Relaxed structures from a DFT study of (2,4-dimethylpentadienyl)(ethylcyclopentadienyl)ruthenium adsorbed on amorphous SiO2 with 4.1 Si-CH3 per nm²

They can include metastable forms and reference structures, such as a clean host or a free molecule. Learned potentials proposed many of the starting structures, and made any amorphous part.

A slab (C20H44O54RuSi29), relaxed in r2SCAN+rVV10 with the first 34 atoms held:
148
Lattice="12.0481 0 0 -0.1842 12.0409 0 0 0 35" pbc="T T F"
H 6.495 8.504 5
H 1.397 2.37 5.221
H 5.891 4.253 5.189
H 11.44 11.547 5.236
O 0.269 11.591 5.618
O 0.771 2.226 5.933
O 8.161 3.645 6.092
H 10.633 4.226 6.212
Si 6.606 3.958 6.436
Si 6.571 8.685 6.449
Si 0.771 0.764 6.654
O 7.192 10.182 6.744
H 2.94 4.14 6.884
Si 9.444 3.98 7.027
O 5.941 2.668 7.147
O 7.549 7.546 7.092
O 5.076 8.57 7.086
O 2.237 0.405 7.21
O 6.488 5.182 7.481
O 9.145 0.083 7.704
O 11.695 0.874 7.784
O 9.067 5.368 7.81
O 3.884 10.753 7.875
O 9.703 2.679 7.951
Si 7.654 6.183 7.968
Si 7.948 10.878 8
Si 3.326 0.06 8.346
Si 10.2 1.178 8.301
Si 4.285 9.267 8.312
O 8.806 9.659 8.647
O 2.967 8.441 8.835
O 6.863 11.426 9.101
O 5.329 9.28 9.562
O 2.308 11.819 9.685
Si 2.995 4.306 8.336
O 2.99 5.9 8.48
O 4.469 1.165 8.66
Si 5.357 2.52 8.666
O 4.365 3.744 8.985
O 1.779 3.634 9.179
O 7.323 6.462 9.523
Si 2.852 7.031 9.595
O 6.515 2.633 9.813
O 10.33 1.082 9.901
Si 9.227 9.483 10.201
O 1.427 6.818 10.343
O 10.715 10.03 10.425
O 11.711 3.262 10.591
O 4.15 7.03 10.583
Si 1.281 3.341 10.696
O 9.039 7.974 10.717
Si 7.107 11.454 10.71
O 9.022 3.135 10.831
Si 10.443 2.323 10.941
Si 4.982 8.4 10.917
Si 7.569 2.413 11.028
Si 7.7 7.089 10.96
Si 2.026 0.323 11.129
O 7.91 0.844 11.063
O 8.218 10.365 11.091
O 1.984 1.958 11.221
O 0.334 11.868 11.34
O 6.424 7.963 11.517
O 1.649 4.598 11.691
Si 11.472 10.605 11.729
O 5.889 11.203 11.742
Si 1.167 6.161 11.81
O 3.966 9.248 11.85
O 8.053 5.976 12.053
O 0.382 9.376 12.161
O 2.784 11.664 12.254
O 10.746 1.753 12.411
O 11.71 6.228 12.423
O 7.048 2.733 12.539
O 1.95 7.2 12.809
O 10.421 11.17 12.846
Si 3.382 10.307 12.933
H 10.41 4.32 13.169
H 8.929 3.451 13.284
Si 1.168 8.559 13.318
Si 5.999 11.189 13.404
Si 10.307 0.623 13.488
Si 8.567 5.841 13.604
C 9.487 4.247 13.744
H 8.311 10.317 13.713
O 8.744 0.94 13.801
H 7.082 9.066 13.755
O 6.203 0.676 13.91
Si 7.35 1.806 13.888
O 2.274 9.582 13.877
O 4.566 10.661 13.944
Si 11.302 6.681 13.979
O 9.707 6.981 13.963
C 7.309 10.088 14.062
O 0.033 8.08 14.359
H 6.324 5.369 14.483
H 6.684 7.092 14.54
C 7.106 6.098 14.705
H 4.068 3.677 14.755
H 9.738 3.974 14.766
H 0.268 0.476 14.895
H 11.95 4.432 14.857
C 11.273 0.763 15.044
H 2.056 1.901 14.956
H 3.739 6.675 14.984
C 11.93 5.46 15.211
H 7.291 10.128 15.155
H 11.249 1.785 15.426
C 7.211 2.717 15.477
H 7.722 3.67 15.532
H 0.908 5.734 15.462
C 3.344 3.631 15.556
C 2.262 2.694 15.659
H 6.157 2.86 15.734
H 10.857 0.101 15.806
H 4.596 0.313 15.846
H 7.366 6.017 15.762
C 3.717 6.922 16.048
H 11.355 5.49 16.14
H 7.631 2.065 16.248
H 4.383 7.772 16.211
H 2.701 7.245 16.292
H 2.321 11.374 16.274
C 3.253 4.535 16.659
H 5.168 5.449 16.67
C 1.507 3.023 16.826
C 4.711 0.701 16.852
C 4.134 5.718 16.898
H 5.742 0.777 17.168
H 0.624 2.512 17.18
Ru 3.55 2.444 17.395
C 2.119 4.157 17.435
C 2.444 11.375 17.358
H 2.755 10.363 17.639
C 3.682 0.328 17.765
H 1.478 11.577 17.825
H 4.106 5.983 17.959
H 6.131 2.118 18.339
H 1.791 4.653 18.338
C 5.293 2.727 18.65
H 5.578 3.743 18.916
C 3.536 0.996 19.019
C 4.221 2.184 19.423
H 2.662 0.727 19.607
H 3.822 4.015 20.465
C 3.673 2.943 20.602
H 2.609 2.756 20.755
H 4.204 2.656 21.515

A slab (C20H44O54RuSi29), relaxed in r2SCAN+rVV10 with the first 34 atoms held:
148
Lattice="12.0481 0 0 -0.1842 12.0409 0 0 0 35" pbc="T T F"
H 6.495 8.504 5
H 1.397 2.37 5.221
H 5.891 4.253 5.189
H 11.44 11.547 5.236
O 0.269 11.591 5.618
O 0.771 2.226 5.933
O 8.161 3.645 6.092
H 10.633 4.226 6.212
Si 6.606 3.958 6.436
Si 6.571 8.685 6.449
Si 0.771 0.764 6.654
O 7.192 10.182 6.744
H 2.94 4.14 6.884
Si 9.444 3.98 7.027
O 5.941 2.668 7.147
O 7.549 7.546 7.092
O 5.076 8.57 7.086
O 2.237 0.405 7.21
O 6.488 5.182 7.481
O 9.145 0.083 7.704
O 11.695 0.874 7.784
O 9.067 5.368 7.81
O 3.884 10.753 7.875
O 9.703 2.679 7.951
Si 7.654 6.183 7.968
Si 7.948 10.878 8
Si 3.326 0.06 8.346
Si 10.2 1.178 8.301
Si 4.285 9.267 8.312
O 8.806 9.659 8.647
O 2.967 8.441 8.835
O 6.863 11.426 9.101
O 5.329 9.28 9.562
O 2.308 11.819 9.685
Si 2.996 4.308 8.336
O 2.985 5.901 8.489
O 4.469 1.165 8.66
Si 5.356 2.519 8.666
O 4.366 3.746 8.984
O 1.778 3.632 9.173
O 7.32 6.462 9.522
Si 2.848 7.034 9.603
O 6.514 2.628 9.813
O 10.335 1.083 9.9
Si 9.228 9.482 10.202
O 1.425 6.824 10.357
O 10.713 10.032 10.429
O 11.709 3.271 10.583
O 4.146 7.036 10.59
Si 1.279 3.343 10.689
O 9.041 7.971 10.714
Si 7.11 11.452 10.711
O 9.022 3.137 10.823
Si 10.445 2.328 10.935
Si 4.981 8.405 10.92
Si 7.574 2.406 11.022
Si 7.698 7.09 10.957
Si 2.029 0.323 11.131
O 7.924 0.839 11.056
O 8.214 10.358 11.092
O 1.977 1.958 11.214
O 0.341 11.859 11.345
O 6.424 7.966 11.515
O 1.651 4.597 11.688
Si 11.473 10.601 11.734
Si 1.171 6.159 11.822
O 5.896 11.215 11.753
O 3.973 9.258 11.855
O 8.048 5.975 12.05
O 0.371 9.362 12.167
O 2.795 11.672 12.253
O 10.752 1.761 12.404
O 7.056 2.715 12.536
O 11.72 6.212 12.454
O 1.955 7.197 12.823
Si 3.384 10.317 12.94
O 10.429 11.174 12.851
H 10.416 4.331 13.164
H 8.93 3.467 13.257
Si 1.17 8.559 13.324
Si 6.005 11.181 13.414
Si 10.337 0.632 13.494
Si 8.563 5.847 13.6
C 9.489 4.254 13.733
H 7.093 9.054 13.745
H 8.316 10.313 13.724
O 8.77 0.941 13.815
O 6.226 0.664 13.939
Si 7.374 1.796 13.884
H 1.979 2.677 13.938
O 9.694 7 13.949
O 2.273 9.587 13.874
Si 11.287 6.692 13.994
O 4.568 10.668 13.954
C 7.313 10.073 14.065
H 3.675 3.061 14.23
O 0.039 8.077 14.37
H 6.334 5.335 14.464
H 6.657 7.065 14.538
C 2.677 3.095 14.673
C 7.098 6.079 14.699
H 0.356 0.639 14.813
H 9.734 3.961 14.751
H 2.399 4.139 14.82
H 11.958 4.465 14.899
C 11.342 0.794 15.018
H 7.289 10.099 15.158
C 11.837 5.478 15.278
H 4.39 1.257 15.47
H 11.236 1.783 15.467
C 7.188 2.728 15.453
H 7.773 3.635 15.55
H 6.132 2.974 15.591
H 4.356 5.596 15.687
H 0.753 5.809 15.668
H 11.041 0.052 15.761
H 7.349 5.997 15.759
C 2.596 2.323 15.962
H 4.227 8.062 16.046
H 11.143 5.445 16.122
C 3.622 1.369 16.23
H 7.462 2.056 16.27
H 2.795 6.039 16.346
C 3.862 5.983 16.583
H 1.009 3.509 16.746
H 5.941 0.374 16.937
C 1.592 2.612 16.939
C 4.384 7.389 16.893
H 5.452 7.364 17.117
H 1.011 1.823 17.396
H 6.133 4.249 17.394
C 3.884 0.752 17.488
H 4.856 10.995 17.476
C 5.191 0.025 17.648
C 4.064 5.034 17.72
Ru 3.522 2.863 17.843
H 3.871 7.81 17.76
C 5.24 4.267 17.999
H 1.936 0.702 18.501
C 2.993 0.911 18.592
H 5.579 0.143 18.661
C 3.161 4.821 18.809
H 2.171 5.244 18.889
C 5.057 3.588 19.241
H 3.404 0.612 19.554
H 5.775 2.949 19.733
C 3.763 3.938 19.744
H 3.317 3.587 20.661

A slab (C20H44O54RuSi29), relaxed in r2SCAN+rVV10 with the first 34 atoms held:
148
Lattice="12.0481 0 0 -0.1842 12.0409 0 0 0 35" pbc="T T F"
H 6.495 8.504 5
H 1.397 2.37 5.221
H 5.891 4.253 5.189
H 11.44 11.547 5.236
O 0.269 11.591 5.618
O 0.771 2.226 5.933
O 8.161 3.645 6.092
H 10.633 4.226 6.212
Si 6.606 3.958 6.436
Si 6.571 8.685 6.449
Si 0.771 0.764 6.654
O 7.192 10.182 6.744
H 2.94 4.14 6.884
Si 9.444 3.98 7.027
O 5.941 2.668 7.147
O 7.549 7.546 7.092
O 5.076 8.57 7.086
O 2.237 0.405 7.21
O 6.488 5.182 7.481
O 9.145 0.083 7.704
O 11.695 0.874 7.784
O 9.067 5.368 7.81
O 3.884 10.753 7.875
O 9.703 2.679 7.951
Si 7.654 6.183 7.968
Si 7.948 10.878 8
Si 3.326 0.06 8.346
Si 10.2 1.178 8.301
Si 4.285 9.267 8.312
O 8.806 9.659 8.647
O 2.967 8.441 8.835
O 6.863 11.426 9.101
O 5.329 9.28 9.562
O 2.308 11.819 9.685
Si 2.996 4.307 8.336
O 2.993 5.901 8.48
O 4.47 1.164 8.659
Si 5.356 2.518 8.666
O 4.364 3.743 8.985
O 1.776 3.636 9.174
O 7.327 6.464 9.523
Si 2.854 7.031 9.596
O 6.513 2.626 9.815
O 10.333 1.082 9.901
Si 9.227 9.487 10.202
O 1.429 6.817 10.344
O 10.707 10.052 10.431
O 11.711 3.266 10.591
O 4.153 7.03 10.583
Si 1.281 3.342 10.691
O 9.048 7.977 10.716
Si 7.104 11.453 10.712
O 9.019 3.137 10.819
Si 10.441 2.327 10.935
Si 4.988 8.398 10.919
Si 7.57 2.409 11.027
Si 7.71 7.088 10.96
Si 2.03 0.325 11.13
O 7.913 0.84 11.068
O 8.21 10.36 11.091
O 1.981 1.959 11.214
O 0.343 11.864 11.36
O 6.431 7.96 11.517
O 1.656 4.596 11.689
Si 11.465 10.61 11.741
O 5.887 11.208 11.748
Si 1.174 6.159 11.811
O 3.973 9.247 11.853
O 8.077 5.971 12.044
O 0.352 9.362 12.168
O 2.804 11.671 12.243
O 10.732 1.757 12.405
O 11.721 6.213 12.436
O 7.059 2.73 12.54
O 1.954 7.205 12.808
Si 3.385 10.313 12.927
O 10.42 11.182 12.862
H 10.438 4.3 13.158
H 8.963 3.422 13.282
Si 1.163 8.557 13.317
Si 5.995 11.191 13.41
Si 10.314 0.64 13.502
Si 8.583 5.815 13.596
H 8.297 10.28 13.623
C 9.514 4.227 13.732
O 8.751 0.954 13.843
O 6.2 0.677 13.921
Si 7.347 1.807 13.893
H 7.048 9.069 13.884
O 2.258 9.601 13.859
Si 11.313 6.661 13.992
O 9.718 6.956 13.978
O 4.563 10.659 13.952
C 7.322 10.109 14.069
H 6.33 5.326 14.433
O 0.036 8.069 14.365
H 6.694 7.037 14.534
C 7.116 6.041 14.681
H 0.342 0.658 14.801
H 9.77 3.963 14.756
H 0.028 4.441 14.827
C 11.331 0.809 15.023
H 3.909 6.591 15.043
H 7.396 10.254 15.15
C 11.938 5.441 15.235
H 3.878 8.365 15.391
H 11.214 1.797 15.472
C 7.14 2.735 15.467
H 6.13 3.146 15.518
H 0.854 5.795 15.612
H 7.845 3.538 15.651
H 3.318 4.976 15.659
H 7.348 5.936 15.742
H 11.039 0.062 15.765
C 4.02 7.365 15.79
H 11.263 5.366 16.092
H 7.234 2.004 16.275
H 2.596 10.04 16.453
C 3.117 4.918 16.721
H 0.544 8.065 16.718
H 6.814 8.383 16.693
C 4.988 7.275 16.835
H 5.375 9.383 16.849
H 2.345 4.192 16.966
C 5.843 8.46 17.193
H 1.896 0.123 17.401
C 2.489 10.137 17.536
H 0.465 10.913 17.453
C 1.124 7.912 17.616
C 4.162 5.026 17.689
C 5.085 6.114 17.66
Ru 3.044 6.875 17.659
C 1.439 11.206 17.849
H 3.462 10.45 17.924
C 2.127 8.811 18.126
H 6.022 8.531 18.268
H 0.362 5.967 18.417
H 5.779 6.176 18.495
C 1.013 6.821 18.529
H 4.815 3.189 18.58
C 4.227 4.072 18.851
H 1.332 11.348 18.926
H 3.226 3.725 19.114
C 2.609 8.257 19.352
C 1.924 7.033 19.6
H 4.681 4.527 19.733
H 3.368 8.699 19.982
H 2.077 6.374 20.442

A slab (C20H44O54RuSi29), relaxed in r2SCAN+rVV10 with the first 34 atoms held:
148
Lattice="12.0481 0 0 -0.1842 12.0409 0 0 0 35" pbc="T T F"
H 6.495 8.504 5
H 1.397 2.37 5.221
H 5.891 4.253 5.189
H 11.44 11.547 5.236
O 0.269 11.591 5.618
O 0.771 2.226 5.933
O 8.161 3.645 6.092
H 10.633 4.226 6.212
Si 6.606 3.958 6.436
Si 6.571 8.685 6.449
Si 0.771 0.764 6.654
O 7.192 10.182 6.744
H 2.94 4.14 6.884
Si 9.444 3.98 7.027
O 5.941 2.668 7.147
O 7.549 7.546 7.092
O 5.076 8.57 7.086
O 2.237 0.405 7.21
O 6.488 5.182 7.481
O 9.145 0.083 7.704
O 11.695 0.874 7.784
O 9.067 5.368 7.81
O 3.884 10.753 7.875
O 9.703 2.679 7.951
Si 7.654 6.183 7.968
Si 7.948 10.878 8
Si 3.326 0.06 8.346
Si 10.2 1.178 8.301
Si 4.285 9.267 8.312
O 8.806 9.659 8.647
O 2.967 8.441 8.835
O 6.863 11.426 9.101
O 5.329 9.28 9.562
O 2.308 11.819 9.685
Si 2.997 4.306 8.335
O 2.992 5.9 8.479
O 4.469 1.164 8.659
Si 5.357 2.518 8.666
O 4.365 3.743 8.985
O 1.777 3.632 9.169
O 7.329 6.458 9.526
Si 2.849 7.031 9.594
O 6.513 2.621 9.815
O 10.334 1.086 9.901
Si 9.222 9.484 10.203
O 1.418 6.814 10.334
O 10.7 10.052 10.433
O 11.71 3.27 10.586
O 4.145 7.03 10.584
Si 1.28 3.341 10.687
O 9.045 7.973 10.716
Si 7.104 11.454 10.711
O 9.017 3.14 10.82
Si 10.44 2.332 10.935
Si 4.984 8.397 10.916
Si 7.571 2.406 11.027
Si 7.706 7.086 10.963
Si 2.024 0.325 11.127
O 7.923 0.838 11.066
O 8.201 10.353 11.093
O 1.979 1.959 11.212
O 0.335 11.869 11.351
O 6.426 7.959 11.514
O 1.658 4.597 11.681
Si 11.456 10.619 11.74
O 5.884 11.221 11.747
Si 1.167 6.156 11.802
O 3.973 9.252 11.849
O 8.063 5.982 12.064
O 0.346 9.374 12.172
O 2.791 11.668 12.245
O 10.733 1.769 12.408
O 11.722 6.201 12.444
O 7.053 2.721 12.538
O 1.951 7.208 12.788
Si 3.382 10.313 12.924
O 10.414 11.193 12.861
H 10.41 4.315 13.17
H 8.929 3.448 13.281
Si 1.16 8.559 13.307
Si 5.996 11.192 13.408
Si 10.318 0.651 13.506
Si 8.569 5.839 13.619
C 9.487 4.242 13.746
H 8.305 10.308 13.675
H 7.07 9.061 13.764
O 6.209 0.671 13.934
O 8.757 0.966 13.853
Si 7.348 1.811 13.897
O 2.268 9.584 13.859
O 4.56 10.667 13.946
Si 11.313 6.655 14
O 9.723 6.967 13.98
C 7.31 10.086 14.052
O 0.05 8.056 14.361
H 6.299 5.426 14.473
H 6.741 7.117 14.618
C 7.12 6.099 14.724
H 0.356 0.688 14.783
H 9.742 3.959 14.765
H 0.021 4.433 14.836
C 11.345 0.81 15.021
H 2.883 6.621 15.007
H 7.323 10.14 15.144
C 11.914 5.428 15.253
H 11.211 1.784 15.494
C 7.122 2.753 15.459
H 6.119 3.185 15.476
H 4.23 8.868 15.554
H 11.079 0.039 15.748
H 7.835 3.545 15.656
H 0.809 5.781 15.675
H 7.364 5.955 15.778
C 3.614 6.738 15.792
H 11.214 5.339 16.087
C 4.333 7.932 16.081
H 7.176 2.028 16.276
H 1.61 10.133 16.451
H 3.666 4.711 16.733
C 4.024 5.729 16.706
H 0.609 8.016 16.677
H 5.527 10.412 16.752
H 7.156 8.495 17.125
C 5.208 7.676 17.183
C 1.717 10.275 17.528
C 5.009 6.312 17.572
C 1.009 7.837 17.67
C 6.245 8.605 17.73
C 5.826 10.071 17.745
H 2.636 10.835 17.711
Ru 3.122 7.352 17.875
H 0.873 10.886 17.866
H 6.644 10.707 18.089
C 1.707 8.946 18.234
H 0.389 7.193 18.277
H 5.539 5.801 18.364
H 4.972 10.215 18.409
H 6.516 8.282 18.74
C 2.521 8.794 19.397
H 1.239 6.195 19.542
C 2.311 6.321 19.59
H 3.087 9.669 19.704
H 2.832 5.431 19.935
C 2.901 7.556 20.001
H 4.724 8.414 20.798
H 4.623 6.648 20.901
C 4.05 7.574 20.973
H 3.677 7.645 21.999

The free adsorbate (C14H20Ru), relaxed in r2SCAN+rVV10:
35
C14H20Ru
Ru 0.02 -0.487 -0.151
C -0.143 0.661 -2.005
C -0.231 1.586 -0.923
C 0.679 2.745 -0.68
C 0.194 4.003 -1.404
C -1.39 1.253 -0.161
C -2.021 0.125 -0.762
C -1.25 -0.248 -1.904
H 0.615 0.665 -2.774
H 0.743 2.94 0.395
H 1.688 2.488 -1.012
H -0.805 4.285 -1.067
H 0.146 3.834 -2.481
H 0.865 4.843 -1.221
H -1.722 1.772 0.727
H -2.928 -0.351 -0.423
H -1.473 -1.053 -2.588
C 1.762 -0.174 1.096
C 0.701 -0.723 1.88
C 0.151 0.029 3.061
C 0.034 -1.924 1.486
C 0.183 -2.595 0.235
C -0.858 -3.612 -0.145
C 1.201 -2.21 -0.691
H 2.035 0.847 1.351
H 2.606 -0.775 0.789
H 0.298 1.102 2.933
H 0.678 -0.265 3.975
H -0.914 -0.161 3.209
H -0.828 -2.209 2.084
H -1.812 -3.428 0.35
H -0.522 -4.618 0.127
H -1.019 -3.607 -1.224
H 2.235 -2.125 -0.388
H 1.082 -2.612 -1.694
